Relaxed structures: P4/nmm AgLaOS(001) on F-43m SiGe(110)

4 cells of AgLaOS(001) on 3 of SiGe(110), with [110] along [001]; the film is strained by +2.4% and −3.5% in the plane and +0.9% along its normal. The learned potential PET-MAD placed the film on the substrate, for up to three pairs of terminations. DFT then relaxed up to 6 Å on each side of the interface, with the rest of the substrate held and the rest of the film rigid, and the same atoms of each slab alone.

The interface (16 Ag, 36 Ge, 6 H, 16 La, 16 O, 16 S and 36 Si atoms), relaxed in r2SCAN+rVV10:
142
Lattice="0 5.5305 0 -11.7319 0 0 0 0 56" pbc="T T F"
H -11.718 0.519 6.949
H -7.808 0.519 6.949
H -3.897 0.519 6.949
H -9.77 3.64 6.919
H -5.859 3.64 6.919
H -1.949 3.64 6.919
Si -11.725 1.399 8.156
Si -7.814 1.399 8.156
Si -3.903 1.399 8.156
Ge -9.769 2.748 8.171
Ge -5.858 2.748 8.171
Ge -1.948 2.748 8.171
Ge -11.725 0.002 10.091
Ge -7.814 0.002 10.091
Ge -3.903 0.002 10.091
Si -9.771 4.153 10.091
Si -5.86 4.153 10.091
Si -1.95 4.153 10.091
Si -11.729 1.384 12.044
Si -7.819 1.384 12.044
Si -3.908 1.384 12.044
Ge -9.773 2.767 12.046
Ge -5.862 2.767 12.046
Ge -1.952 2.767 12.046
Ge -7.821 0 14
Ge -3.911 0 14
Ge 0 0 14
Si -9.777 4.148 14
Si -5.866 4.148 14
Si -1.955 4.148 14
Si -7.821 1.383 15.955
Si -3.911 1.383 15.955
Si 0 1.383 15.955
Ge -9.777 2.765 15.955
Ge -5.866 2.765 15.955
Ge -1.955 2.765 15.955
Ge -7.821 0 17.91
Ge -3.911 0 17.91
Ge 0 0 17.91
Si -9.777 4.148 17.91
Si -5.866 4.148 17.91
Si -1.955 4.148 17.91
Si -7.821 1.383 19.866
Si -3.911 1.383 19.866
Si 0 1.383 19.866
Ge -9.777 2.765 19.866
Ge -5.866 2.765 19.866
Ge -1.955 2.765 19.866
Ge -7.821 0 21.821
Ge -3.911 0 21.821
Ge 0 0 21.821
Si -9.777 4.148 21.821
Si -5.866 4.148 21.821
Si -1.955 4.148 21.821
Si -7.821 1.383 23.776
Si -3.911 1.383 23.776
Si 0 1.383 23.776
Ge -9.777 2.765 23.776
Ge -5.866 2.765 23.776
Ge -1.955 2.765 23.776
Ge 0.001 0.022 25.748
Si -9.784 4.146 25.736
Si -5.857 4.14 25.732
Si -1.96 4.144 25.749
Ge -7.835 5.511 25.725
Ge -3.902 5.53 25.737
Ge -5.895 2.688 27.64
Si -11.73 1.419 27.7
Si -7.875 1.351 27.689
Ge -1.988 2.788 27.731
Si -3.91 1.312 27.769
Ge -9.774 2.834 27.763
Ge -3.75 4.977 29.334
Si -9.765 4.633 29.401
Si -5.881 3.888 29.711
Ge -7.486 0.211 29.813
Ge -0.029 0.335 29.812
Si -1.579 3.998 29.825
Ag -6.485 2.114 31.357
Ag -0.768 2.265 31.46
Ag -9.013 4.736 31.695
Ag -3.017 4.441 31.841
S -4.99 3.351 32.931
S -10.602 3.4 32.973
S -7.585 0.677 33.117
S -1.854 0.68 33.172
La -10.619 0.64 34.631
La -4.734 0.645 34.642
La -7.673 3.402 34.683
La -1.776 3.4 34.7
O -9.146 2.02 35.915
O -6.201 2.02 35.91
O -3.28 2.028 35.925
O -0.325 2.022 35.914
O -9.145 4.799 35.889
O -6.2 4.789 35.92
O -3.278 4.78 35.894
O -0.329 4.79 35.931
La -7.671 0.641 37.149
La -1.805 0.641 37.149
La -10.604 3.406 37.149
La -4.738 3.406 37.149
S -10.602 0.638 38.703
S -4.737 0.638 38.703
S -7.669 3.403 38.703
S -1.804 3.403 38.703
Ag -9.138 2.025 40.45
Ag -6.203 2.026 40.451
Ag -3.272 2.025 40.45
Ag -0.337 2.026 40.451
Ag -9.136 4.791 40.451
Ag -6.205 4.79 40.45
Ag -3.27 4.791 40.451
Ag -0.339 4.79 40.45
S -7.669 0.639 42.199
S -1.803 0.639 42.199
S -10.602 3.404 42.199
S -4.736 3.404 42.199
La -10.605 0.638 43.755
La -4.739 0.638 43.755
La -7.672 3.404 43.755
La -1.806 3.404 43.755
O -9.14 2.022 45.017
O -6.207 2.02 44.996
O -3.275 2.022 45.017
O -0.341 2.02 44.996
O -9.14 4.785 44.996
O -6.207 4.787 45.017
O -3.274 4.785 44.996
O -0.342 4.787 45.017
La -7.671 0.642 46.223
La -1.805 0.642 46.223
La -10.604 3.407 46.223
La -4.738 3.407 46.223
S -10.61 0.639 47.877
S -4.744 0.639 47.877
S -7.677 3.404 47.877
S -1.811 3.404 47.877
Ag -9.13 2.007 49.1
Ag -3.264 2.007 49.1
Ag -6.197 4.773 49.1
Ag -0.331 4.773 49.1

The strained slab of P4/nmm AgLaOS(001) alone (16 Ag, 16 La, 16 O and 16 S atoms), relaxed in r2SCAN+rVV10:
64
Lattice="0 5.5305 0 -11.7319 0 0 0 0 30.72" pbc="T T F"
Ag -6.481 2.336 6.746
Ag -0.63 2.344 6.732
Ag -8.805 4.43 6.708
Ag -2.927 4.437 6.702
S -7.681 0.638 7.897
S -1.81 0.642 7.905
S -10.599 3.417 7.917
S -4.718 3.421 7.913
La -10.606 0.647 9.527
La -4.737 0.647 9.528
La -7.674 3.412 9.622
La -1.807 3.412 9.621
O -9.142 2.025 10.826
O -6.198 2.022 10.805
O -3.276 2.025 10.827
O -0.332 2.022 10.807
O -9.145 4.801 10.807
O -6.202 4.798 10.825
O -3.28 4.801 10.808
O -0.336 4.798 10.826
La -7.672 0.647 12.058
La -1.806 0.647 12.058
La -10.605 3.412 12.058
La -4.739 3.412 12.058
S -10.604 0.643 13.612
S -4.738 0.643 13.612
S -7.671 3.409 13.612
S -1.805 3.409 13.612
Ag -9.14 2.031 15.36
Ag -6.205 2.032 15.361
Ag -3.273 2.031 15.36
Ag -0.339 2.032 15.361
Ag -9.138 4.797 15.361
Ag -6.207 4.796 15.36
Ag -3.272 4.797 15.361
Ag -0.341 4.796 15.36
S -7.671 0.644 17.108
S -1.805 0.644 17.108
S -10.604 3.41 17.108
S -4.738 3.41 17.108
La -10.607 0.644 18.665
La -4.741 0.644 18.665
La -7.674 3.41 18.665
La -1.808 3.41 18.665
O -9.142 2.028 19.927
O -6.209 2.026 19.906
O -3.276 2.028 19.927
O -0.343 2.026 19.906
O -9.142 4.791 19.906
O -6.209 4.793 19.927
O -3.276 4.791 19.906
O -0.343 4.793 19.927
La -7.672 0.648 21.132
La -1.806 0.648 21.132
La -10.605 3.413 21.132
La -4.739 3.413 21.132
S -10.612 0.645 22.787
S -4.746 0.645 22.787
S -7.679 3.41 22.787
S -1.813 3.41 22.787
Ag -9.131 2.013 24.009
Ag -3.265 2.013 24.009
Ag -6.198 4.779 24.009
Ag -0.332 4.779 24.009
